Relaxed surfaces of MnVO2 (R-3m)

Miller indices refer to the conventional cell with roughly a = 3.1 Å, c = 15.3 Å. A slab's termination, or an adsorbate's site, needn't be the most stable one. Unless it was free, the lattice is the bulk crystal's, which may come from another functional.

A (10-14) slab (12 Mn, 24 O and 12 V atoms), relaxed in r2SCAN+U:
48
Lattice="6.1733 0 0 0 6.2062 0 0 0 25.5618" pbc="T T F"
O 0.019 0.005 7.334
O 3.104 0.005 7.306
Mn 1.553 1.545 7.32
V 4.649 1.563 7.339
O 0.019 3.108 7.334
O 3.104 3.108 7.306
Mn 1.553 4.648 7.32
V 4.649 4.666 7.339
Mn 3.108 0.03 9.485
O 4.692 1.549 9.45
O 1.547 1.551 9.524
V 0.037 3.092 9.492
Mn 3.108 3.133 9.485
O 1.547 4.654 9.524
O 4.692 4.652 9.45
V 0.037 6.195 9.492
O 0.069 0.003 11.67
O 3.115 0.004 11.703
Mn 4.68 1.527 11.681
V 1.591 1.567 11.688
O 0.069 3.106 11.67
O 3.115 3.107 11.703
Mn 4.68 4.63 11.681
V 1.591 4.67 11.688
Mn 0.064 0.025 13.881
O 1.629 1.548 13.859
O 4.676 1.548 13.892
Mn 0.064 3.128 13.881
V 3.153 3.088 13.874
O 1.629 4.651 13.859
O 4.676 4.652 13.892
V 3.153 6.191 13.874
O 3.197 0.001 16.038
O 3.197 3.104 16.038
O 0.052 0.002 16.112
Mn 1.636 1.522 16.077
V 4.708 1.563 16.07
O 0.052 3.105 16.112
Mn 1.636 4.625 16.077
V 4.708 4.666 16.07
Mn 3.192 0.007 18.242
O 4.725 1.546 18.228
V 0.095 3.092 18.223
Mn 3.192 3.11 18.242
O 4.725 4.649 18.228
V 0.095 6.195 18.223
O 1.64 1.547 18.256
O 1.64 4.65 18.256

A (10-17) slab (28 Mn, 56 O and 28 V atoms), relaxed in r2SCAN+U with the first 48 atoms held:
112
Lattice="6.2062 0 0 0 16.0751 0 0 0 27.5783" pbc="T T F"
V 3.089 4.713 11.488
V 6.192 4.713 11.488
V 1.565 12.75 11.488
V 4.669 12.75 11.488
O 1.549 6.182 11.882
O 4.652 6.182 11.882
O 0.002 14.219 11.882
O 3.105 14.219 11.882
Mn 0.027 7.682 12.33
Mn 3.13 7.682 12.33
Mn 1.525 15.72 12.33
Mn 4.628 15.72 12.33
O 0.002 1.145 12.778
O 3.105 1.145 12.778
O 1.549 9.183 12.778
O 4.652 9.183 12.778
V 1.565 2.615 13.172
V 4.669 2.615 13.172
V 3.089 10.652 13.172
V 6.192 10.652 13.172
O 0.002 4.084 13.565
O 3.105 4.084 13.565
O 1.549 12.121 13.565
O 4.652 12.121 13.565
Mn 1.525 5.584 14.013
Mn 4.628 5.584 14.013
Mn 0.027 13.622 14.013
Mn 3.13 13.622 14.013
O 0.002 7.085 14.461
O 3.105 7.085 14.461
O 1.549 15.122 14.461
O 4.652 15.122 14.461
V 3.089 0.516 14.855
V 6.192 0.516 14.855
V 1.565 8.554 14.855
V 4.669 8.554 14.855
O 1.549 1.986 15.248
O 4.652 1.986 15.248
O 0.002 10.023 15.248
O 3.105 10.023 15.248
Mn 0.027 3.486 15.696
Mn 3.13 3.486 15.696
Mn 1.525 11.524 15.696
Mn 4.628 11.524 15.696
O 1.549 4.987 16.144
O 4.652 4.987 16.144
O 0.002 13.024 16.144
O 3.105 13.024 16.144
Mn 1.509 14.186 7.306
Mn 4.613 14.186 7.307
O 0.028 15.564 7.806
O 3.131 15.564 7.805
V 1.571 0.951 8.196
V 4.674 0.951 8.196
O 0.011 2.407 8.562
O 3.114 2.407 8.561
Mn 3.066 11.978 8.936
Mn 6.169 11.979 8.935
Mn 1.548 3.891 8.981
Mn 4.652 3.891 8.981
O 0.011 5.327 9.423
O 3.114 5.327 9.423
O 1.498 13.418 9.442
O 4.601 13.418 9.442
V 1.573 6.794 9.847
V 4.676 6.793 9.847
V 3.079 14.878 9.825
V 6.182 14.878 9.825
O 1.54 0.264 10.197
O 4.643 0.264 10.197
O 0.017 8.253 10.247
O 3.121 8.253 10.25
Mn 4.691 9.721 10.546
Mn 1.587 9.719 10.55
Mn 0.032 1.789 10.661
Mn 3.136 1.79 10.66
O 1.551 3.257 11.106
O 4.654 3.257 11.106
O 0.014 11.267 11.059
O 3.117 11.267 11.058
V 1.561 14.482 16.529
V 4.662 14.481 16.527
V 6.204 6.493 16.599
V 3.12 6.527 16.653
O 4.594 7.947 16.898
O 1.605 7.96 16.894
O 3.102 15.939 16.913
O 6.204 15.931 16.898
Mn 1.506 1.33 17.332
Mn 4.606 1.345 17.353
Mn 0.021 9.385 17.365
Mn 3.107 9.459 17.396
O 3.082 2.926 17.758
O 6.181 2.873 17.78
O 1.54 10.908 17.79
O 4.673 10.899 17.789
V 3.098 12.38 18.17
V 6.198 12.38 18.169
V 1.535 4.418 18.303
V 4.682 4.429 18.323
O 3.137 5.643 18.304
O 0.025 5.55 18.411
O 1.568 13.854 18.59
O 4.639 13.855 18.59
Mn 0.019 15.262 19.023
Mn 3.121 15.336 19.027
O 1.491 0.72 19.419
O 4.75 0.713 19.429
V 3.126 2.154 19.727
V 0.018 2.282 19.743
O 1.494 3.415 19.957
O 4.72 3.418 19.965

A (0001) slab (12 Mn, 24 O and 12 V atoms, net moment 4 μB), relaxed in r2SCAN+U:
48
Lattice="5.3799 0 0 0 6.2062 0 0 0 29.649" pbc="T T F"
Mn 0.067 6.176 7.42
Mn 0.024 3.201 7.588
O 4.629 1.528 8.579
O 4.542 4.663 8.661
O 1.668 0.072 8.802
O 1.662 3.029 8.773
V 3.553 3.055 9.718
V 3.548 6.196 9.704
V 0.943 1.536 9.786
V 0.893 4.655 9.891
O 0.003 0.08 11.02
O 2.678 1.54 11.017
O 5.371 3.006 11.014
O 2.727 4.648 11.027
Mn 1.807 0.027 12.331
Mn 4.46 1.531 12.342
Mn 1.803 3.132 12.304
Mn 4.501 4.629 12.259
O 0.917 1.55 13.609
O 3.602 3.115 13.598
O 0.901 4.652 13.583
O 3.599 6.2 13.602
V 2.703 1.57 14.829
V 0.013 3.094 14.825
V 2.699 4.664 14.824
V 0.009 6.187 14.82
O 1.794 0.002 16.04
O 4.493 1.558 16.047
O 1.81 3.106 16.066
O 4.489 4.642 16.051
Mn 3.632 0.02 17.307
Mn 0.905 1.524 17.318
Mn 0.908 4.626 17.345
Mn 3.59 3.128 17.39
O 0.033 0.012 18.632
O 2.709 1.471 18.629
O 5.365 3.109 18.622
O 2.721 4.752 18.635
V 1.818 3.103 19.758
V 1.769 0.016 19.863
V 4.543 1.562 19.945
V 4.538 4.703 19.931
O 1.044 1.479 20.847
O 1.05 4.729 20.876
O 3.55 3.095 20.988
O 3.463 0.024 21.07
Mn 2.687 4.556 22.061
Mn 2.644 1.581 22.229

A (1 0 -1 10) slab (16 Mn, 32 O and 16 V atoms), relaxed in r2SCAN+U with the first 26 atoms held:
64
Lattice="6.2062 0 0 0 10.2745 0 0 0 25.7234" pbc="T T F"
O 1.549 6.99 10.601
O 4.652 6.99 10.601
Mn 1.525 3.238 11.23
Mn 4.628 3.238 11.23
V 3.089 8.375 11.23
V 6.192 8.375 11.23
O 0.002 4.645 11.918
O 3.105 4.645 11.918
O 1.549 9.76 11.859
O 4.652 9.76 11.859
Mn 0.027 0.892 12.547
Mn 3.13 0.892 12.547
V 1.565 6.029 12.547
V 4.669 6.029 12.547
O 1.549 2.299 13.235
O 4.652 2.299 13.235
O 0.002 7.414 13.176
O 3.105 7.414 13.176
V 3.089 3.684 13.864
V 6.192 3.684 13.864
Mn 1.525 8.821 13.864
Mn 4.628 8.821 13.864
O 1.549 5.069 14.493
O 4.652 5.069 14.493
O 0.002 10.228 14.552
O 3.105 10.228 14.552
Mn 0.035 0.155 7.322
Mn 3.138 0.155 7.322
O 1.517 1.432 8.031
O 4.62 1.432 8.03
Mn 1.59 8.013 8.581
Mn 4.693 8.013 8.581
V 3.075 2.809 8.651
V 6.178 2.809 8.651
O 1.527 4.163 9.284
O 4.629 4.163 9.286
O 0.056 9.343 9.313
O 3.158 9.343 9.313
Mn 3.065 5.568 9.819
Mn 6.169 5.567 9.822
V 1.577 0.446 9.926
V 4.68 0.445 9.925
O 0.01 1.818 10.524
O 3.116 1.818 10.525
Mn 0.039 6.433 15.136
V 1.554 1.356 15.242
Mn 3.147 6.443 15.155
V 4.642 1.373 15.307
O 3.175 2.738 15.773
O 6.139 2.748 15.768
O 1.574 7.881 15.832
O 4.673 7.938 15.817
Mn 1.525 4.019 16.473
Mn 4.642 4.161 16.522
V 0.015 9.311 16.597
V 3.073 9.318 16.618
O 4.619 0.245 16.794
O 1.523 0.141 16.88
O 0.064 5.489 17.105
O 2.992 5.481 17.11
V 4.63 6.856 17.643
V 1.537 6.971 17.675
O 0.056 8.056 18.064
O 3.038 8.064 18.077
